Relaxed structures: BaAlSnH

Films of BaAlSnH with (11-20) faces were cut to different thicknesses. Each has the bulk's composition, and bare surfaces. Indices refer to the conventional cell of the ordered crystal (P3m1). The in-plane lattice was held at the bulk's, and all atoms relaxed.

The (11-20) surface of BaAlSnH (P3m1), 4.6 Å film, relaxed in HSE06:
8
Lattice="5.3345 0 0 0 7.9523 0 0 0 15.2857" pbc="T T F"
H 3.995 1.85 5.359
Ba 0.242 3.844 6.35
Sn 2.804 6.426 6.449
Al 3.161 1.133 6.611
Al 3.161 5.109 8.674
Sn 2.804 2.45 8.836
Ba 0.242 7.82 8.936
H 3.995 5.826 9.927

The (11-20) surface of BaAlSnH (P3m1), 4.6 Å film, relaxed in PBEsol:
8
Lattice="5.1658 0 0 0 7.9168 0 0 0 15.2857" pbc="T T F"
H 3.814 1.891 5.338
Ba 0.265 3.799 6.361
Sn 2.743 6.387 6.429
Al 3.057 1.117 6.618
Al 3.057 5.075 8.668
Sn 2.743 2.429 8.857
Ba 0.265 7.757 8.924
H 3.814 5.849 9.948

The (11-20) surface of BaAlSnH (P3m1), 4.6 Å film, relaxed in r2SCAN:
8
Lattice="5.3652 0 0 0 7.9628 0 0 0 15.2857" pbc="T T F"
H 3.994 1.866 5.379
Ba 0.261 3.844 6.349
Sn 2.834 6.436 6.437
Al 3.172 1.125 6.624
Al 3.172 5.106 8.662
Sn 2.834 2.455 8.849
Ba 0.261 7.825 8.937
H 3.994 5.848 9.907

The (11-20) surface of BaAlSnH (P3m1), 6.9 Å film, relaxed in HSE06:
12
Lattice="5.3345 0 0 0 7.9523 0 0 0 17.5713" pbc="T T F"
H 3.763 2.004 5.492
Sn 2.805 6.394 6.253
Ba 0.089 4.036 6.472
Al 3.107 1.005 6.635
Sn 2.703 2.59 8.786
H 4.879 5.173 8.786
Al 3.08 5.371 8.786
Ba 0.413 7.701 8.786
Al 3.107 1.005 10.936
Ba 0.089 4.036 11.1
Sn 2.805 6.394 11.319
H 3.763 2.004 12.079

The (11-20) surface of BaAlSnH (P3m1), 6.9 Å film, relaxed in PBEsol:
12
Lattice="5.1658 0 0 0 7.9168 0 0 0 17.5713" pbc="T T F"
H 3.576 2.055 5.455
Sn 2.729 6.36 6.253
Ba 0.123 3.962 6.507
Al 3.005 1.013 6.623
Sn 2.649 2.569 8.786
H 4.776 5.141 8.786
Al 2.96 5.337 8.786
Ba 0.387 7.675 8.786
Al 3.005 1.013 10.948
Ba 0.123 3.962 11.064
Sn 2.729 6.36 11.319
H 3.576 2.055 12.117

The (11-20) surface of BaAlSnH (P3m1), 6.9 Å film, relaxed in r2SCAN:
12
Lattice="5.3652 0 0 0 7.9628 0 0 0 17.5713" pbc="T T F"
H 3.765 2.015 5.479
Sn 2.832 6.407 6.259
Ba 0.103 4.032 6.46
Al 3.124 1.013 6.627
Sn 2.723 2.588 8.786
H 4.893 5.177 8.786
Al 3.104 5.362 8.786
Ba 0.413 7.717 8.786
Al 3.124 1.013 10.944
Ba 0.103 4.032 11.112
Sn 2.832 6.407 11.312
H 3.765 2.015 12.092

The (11-20) surface of BaAlSnH (P3m1), 9.1 Å film, relaxed in HSE06:
16
Lattice="5.3345 0 0 0 7.9523 0 0 0 19.857" pbc="T T F"
H 3.563 2.042 5.315
Sn 2.744 6.427 6.295
Ba 0.075 4.077 6.413
Al 3.074 1.043 6.532
Sn 2.728 2.562 8.682
H 4.869 5.217 8.782
Al 3.099 5.302 8.753
Ba 0.251 7.789 8.858
Ba 0.251 3.813 10.999
H 4.869 1.241 11.075
Al 3.099 1.326 11.104
Sn 2.728 6.538 11.175
Al 3.074 5.019 13.325
Ba 0.075 0.101 13.444
Sn 2.744 2.451 13.562
H 3.563 6.018 14.542

The (11-20) surface of BaAlSnH (P3m1), 9.1 Å film, relaxed in PBEsol:
16
Lattice="5.1658 0 0 0 7.9168 0 0 0 19.857" pbc="T T F"
H 3.362 2.105 5.327
Sn 2.674 6.394 6.276
Al 2.958 1.047 6.545
Ba 0.116 3.996 6.453
Sn 2.663 2.544 8.706
Al 2.979 5.276 8.736
H 4.769 5.187 8.764
Ba 0.237 7.757 8.87
Ba 0.237 3.798 10.987
H 4.769 1.229 11.093
Al 2.979 1.318 11.121
Sn 2.663 6.502 11.151
Al 2.958 5.005 13.312
Ba 0.116 0.038 13.404
Sn 2.674 2.436 13.581
H 3.362 6.063 14.53

The (11-20) surface of BaAlSnH (P3m1), 9.1 Å film, relaxed in r2SCAN:
16
Lattice="5.3652 0 0 0 7.9628 0 0 0 19.857" pbc="T T F"
H 3.56 2.051 5.313
Sn 2.773 6.439 6.293
Ba 0.089 4.07 6.399
Al 3.084 1.048 6.534
Sn 2.746 2.565 8.687
Al 3.124 5.304 8.748
H 4.885 5.225 8.773
Ba 0.258 7.804 8.854
Ba 0.258 3.823 11.003
H 4.885 1.243 11.084
Al 3.124 1.322 11.109
Sn 2.746 6.546 11.169
Al 3.084 5.029 13.323
Ba 0.089 0.089 13.458
Sn 2.773 2.457 13.564
H 3.56 6.033 14.544

The (11-20) surface of BaAlSnH (P3m1), 11.4 Å film, relaxed in HSE06:
20
Lattice="5.3345 0 0 0 7.9523 0 0 0 22.1426" pbc="T T F"
H 3.407 2.117 5.358
Sn 2.742 6.452 6.238
Ba 0.077 4.075 6.394
Al 3.01 1.07 6.572
Sn 2.673 2.592 8.727
H 4.874 5.206 8.721
Al 3.11 5.312 8.689
Ba 0.224 7.8 8.81
Al 3.126 1.241 11.071
H 4.863 1.264 11.071
Ba 0.135 3.911 11.071
Sn 2.648 6.511 11.071
Ba 0.224 7.8 13.333
Sn 2.673 2.592 13.415
H 4.874 5.206 13.422
Al 3.11 5.312 13.453
Al 3.01 1.07 15.571
Ba 0.077 4.075 15.749
Sn 2.742 6.452 15.905
H 3.407 2.117 16.785

The (11-20) surface of BaAlSnH (P3m1), 11.4 Å film, relaxed in PBEsol:
20
Lattice="5.1658 0 0 0 7.9168 0 0 0 22.1426" pbc="T T F"
H 3.067 2.198 5.361
Sn 2.68 6.419 6.233
Ba 0.149 3.984 6.439
Al 2.869 1.08 6.579
Sn 2.624 2.575 8.747
H 4.791 5.173 8.72
Al 3.009 5.286 8.685
Ba 0.215 7.766 8.826
Al 3.038 1.232 11.071
H 4.797 1.244 11.071
Ba 0.159 3.892 11.071
Sn 2.592 6.476 11.071
Ba 0.215 7.766 13.317
Sn 2.624 2.575 13.396
H 4.791 5.173 13.422
Al 3.009 5.286 13.457
Al 2.869 1.08 15.564
Ba 0.149 3.984 15.704
Sn 2.68 6.419 15.91
H 3.067 2.198 16.782

The (11-20) surface of BaAlSnH (P3m1), 11.4 Å film, relaxed in r2SCAN:
20
Lattice="5.3652 0 0 0 7.9628 0 0 0 22.1426" pbc="T T F"
H 3.413 2.123 5.352
Sn 2.768 6.464 6.24
Ba 0.091 4.069 6.38
Al 3.023 1.076 6.567
Sn 2.688 2.595 8.726
H 4.887 5.213 8.712
Al 3.131 5.314 8.689
Ba 0.231 7.814 8.805
Al 3.146 1.243 11.071
H 4.877 1.265 11.071
Ba 0.149 3.917 11.071
Sn 2.667 6.522 11.071
Ba 0.231 7.814 13.338
Sn 2.688 2.595 13.417
H 4.887 5.213 13.43
Al 3.131 5.314 13.454
Al 3.023 1.076 15.575
Ba 0.091 4.069 15.763
Sn 2.768 6.464 15.902
H 3.413 2.123 16.791
